Relaxed structures from a DFT study of Si on Ga's site next to a vacancy of N in GaN (P63mc)

They can include metastable forms and reference structures, such as a clean host or a free molecule. Learned potentials proposed many of the starting structures, and made any amorphous part.

A periodic cell (Ga77N77Si), relaxed in HSE06:
155
Lattice="11.1438 -2.7574 5.1846 -1.592 -8.2721 10.3692 6.3679 -5.5148 -10.3692" pbc="T T T"
N 7.961 -6.429 -8.454
Ga 6.363 -7.312 -7.778
Ga 4.842 -4.364 -7.676
N 6.365 -7.349 -5.824
N 9.559 -7.335 -5.834
N 12.788 -7.343 -5.822
N 4.746 -4.6 -5.727
Ga 6.368 -9.185 -5.189
Ga 9.557 -9.175 -5.194
Ga 4.774 -6.434 -5.163
Ga 7.951 -6.395 -5.232
Ga 11.162 -6.429 -5.195
N 7.947 -6.431 -3.255
N 6.36 -9.207 -3.224
N 9.555 -9.187 -3.238
N 12.743 -9.179 -3.225
N 15.957 -9.052 -3.193
N 4.775 -6.45 -3.206
N 11.137 -6.432 -3.241
N 3.172 -3.681 -3.207
N 6.368 -3.676 -3.211
Ga 4.786 -10.156 -2.593
Ga 7.965 -10.109 -2.605
Ga 11.151 -10.101 -2.594
Ga 14.364 -10.044 -2.582
Ga 6.368 -7.367 -2.587
Ga 9.542 -7.346 -2.608
Ga 12.732 -7.343 -2.591
Ga 4.774 -4.603 -2.592
Ga 7.952 -4.601 -2.59
N 6.363 -12.867 -0.777
N 7.96 -10.116 -0.65
N 11.128 -4.6 -0.655
N 4.806 -10.326 -0.583
N 11.144 -10.11 -0.637
N 14.331 -10.109 -0.627
N 3.202 -7.406 -0.628
N 6.355 -7.413 -0.622
N 9.539 -7.359 -0.647
N 12.724 -7.351 -0.634
N 4.777 -4.613 -0.632
N 7.954 -4.618 -0.631
N 3.191 -1.841 -0.643
Si 4.966 -12.065 -0.019
Ga 7.974 -11.948 -0.035
Ga 11.147 -11.949 -0.001
Ga 14.336 -11.948 0.005
Ga 3.201 -9.25 0.02
Ga 6.355 -9.257 0.043
Ga 9.548 -9.195 -0.004
Ga 12.737 -9.19 0.004
Ga 4.778 -6.455 0.006
Ga 7.944 -6.461 0.009
Ga 11.129 -6.438 -0.007
Ga 14.306 -6.428 0.027
Ga 3.188 -3.685 -0.001
Ga 6.368 -3.686 0.001
Ga 9.544 -3.685 -0.001
Ga 1.598 -0.936 -0.031
N 9.566 -14.71 1.948
N 7.953 -11.95 1.911
N 11.141 -11.958 1.953
N 14.344 -11.97 1.972
N 6.27 -9.285 1.991
N 3.151 -9.177 1.955
N 9.529 -9.202 1.952
N 12.734 -9.205 1.962
N 7.935 -6.46 1.965
N 1.588 -6.42 1.952
N 4.775 -6.438 1.958
N 11.131 -6.446 1.951
N 3.19 -3.668 1.952
N 6.375 -3.681 1.958
N 9.551 -3.677 1.963
Ga 6.236 -12.794 2.345
Ga 9.534 -12.873 2.58
Ga 12.736 -12.875 2.592
Ga 7.923 -10.124 2.589
Ga 11.131 -10.117 2.589
Ga 14.33 -10.128 2.603
Ga 6.335 -7.407 2.601
Ga 9.539 -7.364 2.594
Ga 12.727 -7.363 2.598
Ga 3.182 -7.35 2.588
Ga 1.589 -4.576 2.581
Ga 4.78 -4.596 2.592
Ga 7.96 -4.606 2.601
Ga 11.141 -4.607 2.583
Ga 3.185 -1.82 2.581
Ga 6.384 -1.842 2.592
Ga 4.611 -10.277 2.694
N 6.313 -12.837 4.423
N 9.542 -12.865 4.532
N 12.743 -12.877 4.544
N 1.588 -10.108 4.546
N 7.954 -10.104 4.541
N 11.144 -10.115 4.543
N 9.554 -7.351 4.548
N 3.191 -7.342 4.542
N 1.595 -4.578 4.536
N 4.79 -4.58 4.548
N 11.15 -4.6 4.537
N 14.525 -15.55 4.597
N 4.77 -10.072 4.642
N 12.74 -7.369 4.552
N 6.382 -7.334 4.553
N 8.003 -4.553 4.562
Ga 7.918 -11.956 5.131
Ga 12.793 -14.698 5.202
Ga 11.137 -11.954 5.177
Ga 4.763 -11.935 5.198
Ga 3.169 -9.173 5.206
Ga 6.371 -9.172 5.199
Ga 9.548 -9.194 5.179
Ga 12.745 -9.214 5.185
Ga 1.603 -6.419 5.154
Ga 4.783 -6.424 5.184
Ga 7.974 -6.408 5.187
Ga 11.148 -6.439 5.184
Ga 6.386 -3.665 5.191
Ga 9.603 -3.637 5.228
N 12.711 -14.685 7.138
N 7.935 -11.953 7.103
N 11.119 -11.938 7.13
N 9.546 -9.178 7.134
N 1.615 -6.425 7.104
N 4.787 -6.425 7.14
N 7.976 -6.384 7.143
N 11.14 -6.404 7.135
N 3.176 -9.186 7.156
N 6.378 -9.168 7.155
Ga 0.025 -7.369 7.661
Ga 9.528 -12.864 7.754
Ga 12.709 -12.852 7.775
Ga 1.591 -10.115 7.774
Ga 4.783 -10.103 7.773
Ga 7.956 -10.115 7.76
Ga 11.139 -10.1 7.762
Ga 3.196 -7.347 7.767
Ga 6.387 -7.327 7.782
Ga 9.553 -7.333 7.768
N 4.784 -10.116 9.735
N 7.958 -10.124 9.717
N 11.149 -10.109 9.718
N 3.189 -7.358 9.72
N 6.375 -7.352 9.741
N 9.554 -7.348 9.722
Ga 11.133 -11.959 10.339
Ga 9.549 -9.192 10.328
Ga 3.194 -9.196 10.363
Ga 6.378 -9.197 10.368
N 11.14 -11.975 12.29
N 6.394 -9.203 12.336
N 9.563 -9.205 12.274
Ga 8 -10.108 12.959

A periodic cell (Ga77N77Si, charge +2), relaxed in HSE06:
155
Lattice="11.1438 -2.7574 5.1846 -1.592 -8.2721 10.3692 6.3679 -5.5148 -10.3692" pbc="T T T"
N 7.947 -6.419 -8.42
Ga 6.37 -7.365 -7.766
N 6.372 -7.356 -5.82
N 9.56 -7.348 -5.824
N 12.77 -7.349 -5.821
N 4.79 -4.588 -5.839
Ga 6.369 -9.198 -5.186
Ga 4.781 -6.442 -5.182
Ga 7.963 -6.442 -5.181
Ga 11.155 -6.433 -5.185
N 6.361 -9.197 -3.219
N 9.553 -9.19 -3.233
N 12.741 -9.189 -3.231
N 15.935 -9.176 -3.235
N 4.777 -6.431 -3.233
N 7.959 -6.434 -3.232
N 11.154 -6.434 -3.233
N 3.186 -3.675 -3.232
N 6.368 -3.676 -3.229
Ga 4.773 -10.122 -2.638
Ga 7.967 -10.107 -2.599
Ga 11.144 -10.11 -2.594
Ga 14.32 -10.114 -2.588
Ga 6.367 -7.351 -2.595
Ga 9.556 -7.352 -2.595
Ga 12.731 -7.359 -2.589
Ga 15.882 -7.377 -2.579
Ga 4.775 -4.594 -2.588
Ga 7.959 -4.598 -2.587
N 6.234 -12.792 -0.592
N 4.775 -10.265 -0.592
N 7.958 -10.111 -0.643
N 11.143 -10.11 -0.64
N 14.333 -10.108 -0.638
N 3.2 -7.384 -0.637
N 6.353 -7.382 -0.637
N 9.55 -7.354 -0.641
N 12.742 -7.353 -0.64
N 4.77 -4.596 -0.636
N 7.953 -4.604 -0.634
N 11.142 -4.596 -0.634
N 3.165 -1.814 -0.636
Si 4.775 -11.95 -0.129
Ga 7.953 -11.925 0.002
Ga 11.131 -11.947 -0.006
Ga 14.322 -11.949 -0.005
Ga 6.385 -9.207 0.002
Ga 9.559 -9.187 -0.002
Ga 12.736 -9.193 0
Ga 4.774 -6.435 0.002
Ga 7.956 -6.444 -0.002
Ga 11.143 -6.436 -0.002
Ga 14.323 -6.429 0.004
Ga 3.179 -3.672 -0.001
Ga 6.364 -3.678 0.002
Ga 9.546 -3.682 -0.003
Ga 1.57 -0.928 0.003
N 7.937 -11.945 1.947
N 11.133 -11.949 1.95
N 3.19 -9.212 1.949
N 6.362 -9.211 1.948
N 9.551 -14.705 1.957
N 14.329 -11.955 1.964
N 9.548 -9.194 1.951
N 12.738 -9.196 1.954
N 1.596 -6.441 1.952
N 4.775 -6.438 1.955
N 7.957 -6.439 1.954
N 11.145 -6.437 1.952
N 3.18 -3.672 1.953
N 6.366 -3.677 1.956
N 9.552 -3.673 1.966
Ga 6.406 -12.891 2.605
Ga 9.556 -12.873 2.594
Ga 12.726 -12.864 2.584
Ga 4.776 -10.06 2.607
Ga 7.969 -10.105 2.603
Ga 11.144 -10.109 2.591
Ga 14.33 -10.109 2.589
Ga 9.553 -7.355 2.592
Ga 12.737 -7.357 2.59
Ga 3.185 -7.344 2.597
Ga 6.367 -7.343 2.596
Ga 1.593 -4.6 2.593
Ga 4.774 -4.594 2.592
Ga 7.955 -4.597 2.589
Ga 11.143 -4.606 2.586
Ga 3.193 -1.843 2.596
Ga 6.368 -1.843 2.591
N 6.357 -12.862 4.53
N 9.549 -12.867 4.543
N 12.735 -12.868 4.541
N 1.591 -10.109 4.549
N 4.779 -10.122 4.531
N 7.962 -10.11 4.546
N 11.147 -10.111 4.545
N 3.188 -7.356 4.547
N 9.554 -7.351 4.545
N 12.742 -7.36 4.545
N 6.373 -7.349 4.545
N 4.783 -4.592 4.546
N 7.98 -4.57 4.548
N 11.146 -4.598 4.544
N 14.461 -15.55 4.592
N 1.594 -4.597 4.55
Ga 12.742 -14.683 5.188
Ga 14.31 -11.965 5.187
Ga 4.778 -11.948 5.201
Ga 7.965 -11.943 5.188
Ga 11.137 -11.943 5.184
Ga 3.178 -9.19 5.189
Ga 6.379 -9.185 5.188
Ga 9.557 -9.189 5.187
Ga 12.742 -9.2 5.181
Ga 1.593 -6.435 5.182
Ga 4.779 -6.431 5.187
Ga 7.968 -6.426 5.183
Ga 11.148 -6.448 5.183
Ga 3.189 -3.677 5.183
Ga 6.373 -3.675 5.186
Ga 9.576 -3.687 5.188
N 12.76 -14.702 7.133
N 7.957 -11.953 7.136
N 11.147 -11.953 7.137
N 3.186 -9.193 7.137
N 6.365 -9.191 7.136
N 9.552 -9.193 7.141
N 4.773 -6.434 7.141
N 7.962 -6.428 7.137
N 11.145 -6.432 7.138
N 1.584 -6.437 7.15
Ga -0.009 -7.349 7.732
Ga 9.55 -12.868 7.778
Ga 12.727 -12.863 7.789
Ga 1.595 -10.11 7.775
Ga 4.777 -10.109 7.782
Ga 7.957 -10.113 7.773
Ga 11.144 -10.112 7.774
Ga 3.185 -7.355 7.774
Ga 6.367 -7.351 7.776
Ga 9.551 -7.353 7.774
N 4.768 -10.108 9.735
N 7.952 -10.115 9.73
N 11.146 -10.112 9.731
N 3.148 -7.351 9.733
N 6.358 -7.353 9.734
N 9.549 -7.351 9.731
Ga 9.548 -9.194 10.337
Ga 11.138 -11.948 10.368
Ga 3.179 -9.19 10.372
Ga 6.363 -9.192 10.366
N 11.141 -11.943 12.336
N 6.373 -9.194 12.335
N 9.549 -9.193 12.305
Ga 7.966 -10.108 12.917

A periodic cell (Ga77N77Si, charge +3, net moment 1 μB), relaxed in HSE06:
155
Lattice="11.1438 -2.7574 5.1846 -1.592 -8.2721 10.3692 6.3679 -5.5148 -10.3692" pbc="T T T"
N 7.943 -6.415 -8.423
Ga 6.368 -7.356 -7.767
N 6.371 -7.348 -5.824
N 9.559 -7.349 -5.827
N 12.769 -7.347 -5.824
N 4.779 -4.596 -5.806
Ga 6.392 -9.183 -5.2
Ga 4.779 -6.452 -5.165
Ga 7.967 -6.451 -5.166
Ga 11.157 -6.434 -5.188
N 6.389 -9.175 -3.246
N 9.556 -9.189 -3.235
N 12.741 -9.188 -3.235
N 15.935 -9.172 -3.241
N 4.776 -6.439 -3.223
N 7.965 -6.433 -3.225
N 11.151 -6.434 -3.237
N 3.184 -3.685 -3.223
N 6.366 -3.679 -3.229
Ga 4.773 -9.98 -2.678
Ga 7.976 -10.102 -2.597
Ga 11.145 -10.108 -2.595
Ga 14.314 -10.115 -2.595
Ga 9.558 -7.355 -2.59
Ga 12.72 -7.359 -2.592
Ga 6.377 -7.336 -2.584
Ga 4.776 -4.599 -2.584
Ga 7.956 -4.598 -2.587
Ga 15.805 -7.42 -2.519
Si 4.773 -11.951 -0.922
N 6.268 -12.813 -0.652
N 4.774 -10.225 -0.653
N 7.953 -10.114 -0.645
N 11.14 -10.108 -0.641
N 14.331 -10.102 -0.646
N 3.195 -7.388 -0.634
N 6.352 -7.39 -0.633
N 9.547 -7.358 -0.639
N 12.74 -7.352 -0.643
N 4.768 -4.599 -0.635
N 7.945 -4.61 -0.638
N 11.141 -4.605 -0.642
N 3.157 -1.815 -0.633
Ga 7.933 -11.929 -0.002
Ga 11.12 -11.94 -0.004
Ga 14.297 -11.934 -0.017
Ga 6.371 -9.223 -0.001
Ga 9.553 -9.191 0
Ga 12.73 -9.19 0
Ga 7.952 -6.453 -0.002
Ga 4.773 -6.439 0.001
Ga 11.139 -6.447 0
Ga 14.313 -6.43 0.02
Ga 3.177 -3.673 -0.003
Ga 6.358 -3.682 0.001
Ga 9.542 -3.713 -0.016
Ga 1.562 -0.911 -0.004
N 7.933 -11.944 1.948
N 14.301 -11.93 1.939
N 3.193 -9.217 1.945
N 6.359 -9.218 1.949
N 3.18 -3.675 1.949
N 9.543 -3.71 1.94
N 9.538 -14.702 1.955
N 11.131 -11.945 1.951
N 9.541 -9.199 1.955
N 12.727 -9.19 1.954
N 7.955 -6.45 1.953
N 1.593 -6.442 1.957
N 4.776 -6.441 1.954
N 11.14 -6.442 1.954
N 6.365 -3.679 1.955
Ga 9.562 -12.871 2.596
Ga 12.717 -12.86 2.586
Ga 7.967 -10.107 2.612
Ga 11.138 -10.107 2.596
Ga 14.314 -10.089 2.597
Ga 9.551 -7.361 2.596
Ga 12.73 -7.357 2.598
Ga 3.186 -7.34 2.59
Ga 6.369 -7.342 2.597
Ga 1.595 -4.596 2.585
Ga 4.773 -4.598 2.59
Ga 7.941 -4.618 2.591
Ga 11.14 -4.616 2.589
Ga 3.191 -1.852 2.594
Ga 6.342 -1.846 2.591
Ga 6.484 -12.935 2.669
Ga 4.776 -9.979 2.669
N 14.423 -15.572 4.53
N 9.551 -12.866 4.546
N 12.739 -12.872 4.54
N 1.597 -10.115 4.546
N 3.192 -7.361 4.539
N 6.376 -7.351 4.548
N 1.6 -4.594 4.538
N 4.785 -4.594 4.543
N 7.982 -4.571 4.547
N 11.144 -4.594 4.542
N 6.37 -12.867 4.566
N 4.78 -10.11 4.568
N 7.963 -10.109 4.559
N 11.145 -10.113 4.552
N 9.555 -7.353 4.553
N 12.738 -7.361 4.551
Ga 12.756 -14.689 5.178
Ga 14.322 -11.979 5.18
Ga 4.777 -11.949 5.203
Ga 7.977 -11.938 5.208
Ga 11.142 -11.946 5.185
Ga 3.17 -9.185 5.204
Ga 6.389 -9.179 5.207
Ga 9.56 -9.188 5.193
Ga 12.741 -9.203 5.182
Ga 1.618 -6.422 5.167
Ga 4.783 -6.43 5.183
Ga 7.971 -6.424 5.182
Ga 11.147 -6.443 5.184
Ga 3.197 -3.675 5.181
Ga 6.374 -3.674 5.181
Ga 9.579 -3.67 5.178
N 12.76 -14.705 7.128
N 11.152 -11.956 7.144
N 3.18 -9.191 7.146
N 1.619 -6.425 7.122
N 4.781 -6.431 7.136
N 7.966 -6.429 7.142
N 11.144 -6.427 7.144
N 7.961 -11.949 7.153
N 6.368 -9.192 7.154
N 9.553 -9.193 7.165
Ga 0.113 -7.42 7.691
Ga 9.554 -12.875 7.776
Ga 12.734 -12.87 7.787
Ga 1.603 -10.13 7.785
Ga 4.771 -10.115 7.781
Ga 7.952 -10.115 7.775
Ga 11.152 -10.119 7.767
Ga 3.208 -7.354 7.78
Ga 6.366 -7.347 7.773
Ga 9.554 -7.343 7.767
N 4.759 -10.113 9.731
N 3.144 -7.347 9.734
N 6.349 -7.348 9.727
N 7.95 -10.116 9.769
N 11.147 -10.114 9.764
N 9.548 -7.35 9.764
Ga 9.548 -9.194 10.215
Ga 11.139 -11.978 10.355
Ga 3.17 -9.188 10.369
Ga 6.333 -9.18 10.352
N 11.147 -11.98 12.31
N 6.335 -9.182 12.308
N 9.549 -9.193 12.733
Ga 7.842 -10.179 12.874

A periodic cell (Ga77N77Si, charge +4), relaxed in HSE06:
155
Lattice="11.1438 -2.7574 5.1846 -1.592 -8.2721 10.3692 6.3679 -5.5148 -10.3692" pbc="T T T"
N 7.95 -6.438 -8.427
Ga 6.366 -7.364 -7.756
N 6.371 -7.349 -5.819
N 9.557 -7.349 -5.831
N 12.767 -7.348 -5.824
N 4.774 -4.599 -5.814
Ga 6.393 -9.188 -5.195
Ga 7.965 -6.466 -5.15
Ga 11.155 -6.434 -5.191
Ga 4.78 -6.467 -5.149
N 6.366 -3.679 -3.251
N 6.392 -9.173 -3.242
N 9.555 -9.188 -3.235
N 12.739 -9.188 -3.234
N 15.927 -9.196 -3.245
N 4.776 -6.438 -3.218
N 7.961 -6.431 -3.221
N 11.132 -6.428 -3.242
N 3.186 -3.683 -3.218
Ga 4.777 -9.978 -2.676
Ga 14.29 -10.154 -2.595
Ga 7.977 -10.102 -2.595
Ga 11.14 -10.11 -2.593
Ga 9.549 -7.356 -2.586
Ga 12.674 -7.36 -2.591
Ga 6.375 -7.336 -2.579
Ga 4.779 -4.597 -2.586
Ga 7.954 -4.595 -2.588
Ga 15.584 -7.546 -2.458
Si 4.775 -11.95 -0.931
N 6.268 -12.811 -0.639
N 4.776 -10.226 -0.64
N 7.955 -10.114 -0.64
N 11.141 -10.107 -0.641
N 14.332 -10.103 -0.647
N 3.195 -7.384 -0.632
N 6.354 -7.386 -0.631
N 9.549 -7.358 -0.638
N 12.741 -7.351 -0.645
N 4.772 -4.598 -0.639
N 7.946 -4.606 -0.641
N 11.141 -4.605 -0.639
N 3.161 -1.816 -0.63
Ga 7.94 -11.93 -0.011
Ga 11.126 -11.939 -0.007
Ga 14.298 -11.938 -0.013
Ga 6.374 -9.219 -0.01
Ga 9.555 -9.19 0.003
Ga 12.728 -9.19 0.002
Ga 4.774 -6.436 -0.003
Ga 7.956 -6.447 -0.006
Ga 11.136 -6.444 0.004
Ga 14.3 -6.42 0.036
Ga 3.18 -3.677 -0.009
Ga 6.36 -3.681 0.002
Ga 9.542 -3.712 -0.015
Ga 1.566 -0.913 -0.013
N 7.961 -11.938 1.945
N 11.152 -11.938 1.947
N 14.308 -11.927 1.942
N 3.176 -9.199 1.942
N 6.377 -9.202 1.945
N 7.971 -6.437 1.949
N 3.184 -3.693 1.944
N 9.548 -3.705 1.942
N 9.541 -14.702 1.956
N 9.544 -9.197 1.957
N 12.73 -9.186 1.954
N 1.579 -6.432 1.953
N 4.778 -6.444 1.953
N 11.144 -6.439 1.955
N 6.367 -3.679 1.955
Ga 9.61 -12.87 2.595
Ga 12.73 -12.859 2.587
Ga 7.978 -10.101 2.623
Ga 11.143 -10.101 2.597
Ga 14.313 -10.087 2.599
Ga 9.56 -7.359 2.597
Ga 12.73 -7.356 2.6
Ga 3.164 -7.301 2.59
Ga 6.394 -7.305 2.595
Ga 1.589 -4.592 2.587
Ga 4.78 -4.6 2.591
Ga 7.948 -4.608 2.591
Ga 11.142 -4.615 2.59
Ga 3.214 -1.891 2.591
Ga 6.348 -1.848 2.591
Ga 6.704 -13.06 2.73
Ga 4.776 -9.728 2.73
N 14.426 -15.569 4.542
N 9.553 -12.864 4.544
N 12.741 -12.871 4.543
N 3.192 -7.36 4.538
N 6.376 -7.352 4.544
N 1.601 -4.593 4.539
N 4.785 -4.594 4.543
N 7.981 -4.572 4.547
N 11.145 -4.593 4.546
N 6.377 -12.869 4.559
N 1.596 -10.113 4.552
N 4.779 -10.103 4.561
N 7.965 -10.108 4.563
N 11.145 -10.113 4.553
N 9.556 -7.353 4.553
N 12.737 -7.359 4.551
Ga 12.754 -14.69 5.168
Ga 14.323 -11.974 5.171
Ga 4.778 -11.949 5.185
Ga 7.991 -11.928 5.223
Ga 11.146 -11.944 5.188
Ga 3.156 -9.178 5.221
Ga 6.403 -9.173 5.223
Ga 9.566 -9.184 5.197
Ga 12.739 -9.199 5.178
Ga 1.616 -6.42 5.172
Ga 4.784 -6.428 5.185
Ga 7.974 -6.425 5.179
Ga 11.148 -6.442 5.184
Ga 3.198 -3.678 5.184
Ga 6.373 -3.675 5.18
Ga 9.577 -3.671 5.168
N 12.734 -14.697 7.124
N 11.15 -11.956 7.146
N 1.621 -6.425 7.126
N 4.782 -6.432 7.136
N 7.961 -6.447 7.137
N 11.141 -6.424 7.145
N 7.959 -11.947 7.157
N 3.181 -9.191 7.151
N 6.366 -9.196 7.157
N 9.551 -9.194 7.167
Ga 0.116 -7.419 7.694
Ga 9.551 -12.872 7.781
Ga 12.725 -12.865 7.799
Ga 1.603 -10.129 7.79
Ga 4.77 -10.119 7.781
Ga 7.952 -10.114 7.781
Ga 11.147 -10.119 7.77
Ga 3.21 -7.352 7.783
Ga 6.361 -7.355 7.778
Ga 9.555 -7.347 7.769
N 4.761 -10.114 9.729
N 3.149 -7.348 9.736
N 6.352 -7.349 9.728
N 7.951 -10.115 9.771
N 11.148 -10.114 9.765
N 9.549 -7.348 9.764
Ga 9.549 -9.193 10.208
Ga 11.133 -11.974 10.361
Ga 3.174 -9.19 10.367
Ga 6.334 -9.18 10.354
N 11.149 -11.979 12.315
N 6.338 -9.18 12.311
N 9.552 -9.191 12.743
Ga 7.846 -10.176 12.873

A periodic cell (Ga77N77Si, charge +2), relaxed in HSE06:
155
Lattice="11.1438 -2.7574 5.1846 -1.592 -8.2721 10.3692 6.3679 -5.5148 -10.3692" pbc="T T T"
N 7.935 -6.383 -8.416
Ga 6.37 -7.343 -7.775
N 6.373 -7.347 -5.826
N 9.56 -7.346 -5.824
N 12.773 -7.345 -5.822
N 4.789 -4.591 -5.805
Ga 6.393 -9.177 -5.204
Ga 4.781 -6.432 -5.178
Ga 7.968 -6.432 -5.179
Ga 11.158 -6.433 -5.185
N 6.389 -9.176 -3.248
N 9.558 -9.19 -3.235
N 12.745 -9.185 -3.234
N 15.946 -9.14 -3.234
N 4.777 -6.439 -3.224
N 7.97 -6.434 -3.226
N 11.167 -6.438 -3.232
N 3.183 -3.686 -3.225
N 6.367 -3.678 -3.204
Ga 4.77 -9.98 -2.681
Ga 7.976 -10.102 -2.597
Ga 11.152 -10.104 -2.595
Ga 14.34 -10.08 -2.596
Ga 9.567 -7.352 -2.593
Ga 12.764 -7.354 -2.593
Ga 6.379 -7.335 -2.587
Ga 16.007 -7.305 -2.569
Ga 4.774 -4.6 -2.581
Ga 7.96 -4.6 -2.585
Si 4.773 -11.951 -0.921
N 6.268 -12.813 -0.664
N 4.773 -10.226 -0.665
N 7.951 -10.115 -0.646
N 11.14 -10.108 -0.64
N 14.334 -10.099 -0.644
N 3.196 -7.392 -0.633
N 6.351 -7.393 -0.632
N 9.548 -7.358 -0.639
N 12.744 -7.352 -0.641
N 4.765 -4.6 -0.629
N 7.945 -4.613 -0.632
N 11.142 -4.606 -0.642
N 3.154 -1.812 -0.633
Ga 7.927 -11.928 0.012
Ga 11.116 -11.941 0
Ga 14.297 -11.929 -0.021
Ga 6.368 -9.228 0.013
Ga 9.551 -9.192 0.001
Ga 12.733 -9.188 -0.001
Ga 7.95 -6.457 0.003
Ga 4.773 -6.442 0.005
Ga 11.143 -6.448 -0.002
Ga 14.331 -6.439 0.006
Ga 3.175 -3.669 0.003
Ga 6.358 -3.681 0.003
Ga 9.543 -3.715 -0.016
Ga 1.559 -0.907 0.011
N 14.295 -11.931 1.936
N 9.539 -3.714 1.94
N 9.534 -14.7 1.956
N 7.899 -11.951 1.955
N 11.115 -11.95 1.954
N 3.217 -9.241 1.951
N 6.336 -9.242 1.956
N 9.538 -9.201 1.955
N 12.726 -9.193 1.956
N 7.944 -6.461 1.959
N 1.605 -6.45 1.962
N 4.776 -6.441 1.956
N 11.137 -6.443 1.954
N 3.178 -3.661 1.955
N 6.363 -3.678 1.957
Ga 9.518 -12.867 2.597
Ga 12.707 -12.86 2.588
Ga 6.283 -12.82 2.62
Ga 4.777 -10.209 2.62
Ga 7.953 -10.114 2.605
Ga 11.133 -10.11 2.596
Ga 14.316 -10.091 2.596
Ga 3.203 -7.378 2.589
Ga 6.351 -7.379 2.598
Ga 9.546 -7.364 2.597
Ga 12.731 -7.357 2.597
Ga 1.601 -4.599 2.584
Ga 4.768 -4.597 2.59
Ga 7.936 -4.626 2.594
Ga 11.14 -4.617 2.59
Ga 3.167 -1.819 2.595
Ga 6.336 -1.842 2.594
N 14.423 -15.572 4.519
N 9.549 -12.866 4.549
N 12.738 -12.872 4.538
N 1.599 -10.115 4.543
N 3.194 -7.363 4.54
N 1.601 -4.594 4.539
N 4.786 -4.592 4.544
N 7.985 -4.57 4.549
N 11.144 -4.594 4.541
N 6.362 -12.861 4.567
N 4.781 -10.119 4.568
N 7.963 -10.11 4.557
N 11.145 -10.112 4.554
N 6.377 -7.352 4.551
N 9.555 -7.353 4.554
N 12.738 -7.363 4.553
Ga 12.762 -14.689 5.193
Ga 14.323 -11.985 5.193
Ga 4.778 -11.949 5.225
Ga 7.961 -11.947 5.194
Ga 11.14 -11.949 5.184
Ga 3.187 -9.195 5.19
Ga 6.374 -9.189 5.194
Ga 9.555 -9.191 5.192
Ga 12.744 -9.206 5.187
Ga 1.622 -6.425 5.163
Ga 4.784 -6.432 5.181
Ga 7.969 -6.424 5.185
Ga 11.147 -6.442 5.186
Ga 3.197 -3.67 5.179
Ga 6.376 -3.672 5.184
Ga 9.582 -3.666 5.193
N 12.796 -14.712 7.135
N 11.156 -11.956 7.143
N 3.181 -9.191 7.144
N 1.62 -6.425 7.119
N 4.782 -6.429 7.137
N 7.972 -6.414 7.146
N 11.148 -6.426 7.145
N 7.963 -11.95 7.152
N 6.37 -9.187 7.153
N 9.556 -9.191 7.165
Ga 0.113 -7.42 7.689
Ga 9.558 -12.876 7.772
Ga 12.748 -12.877 7.779
Ga 1.604 -10.131 7.782
Ga 4.773 -10.11 7.783
Ga 7.954 -10.115 7.771
Ga 11.157 -10.12 7.767
Ga 3.207 -7.354 7.779
Ga 6.372 -7.34 7.77
Ga 9.555 -7.34 7.768
N 4.757 -10.11 9.735
N 3.139 -7.345 9.735
N 6.348 -7.345 9.727
N 7.951 -10.115 9.769
N 11.146 -10.114 9.764
N 9.548 -7.351 9.765
Ga 9.549 -9.194 10.23
Ga 11.145 -11.982 10.351
Ga 3.166 -9.186 10.373
Ga 6.333 -9.178 10.352
N 11.146 -11.982 12.307
N 6.332 -9.182 12.307
N 9.547 -9.195 12.716
Ga 7.838 -10.181 12.875
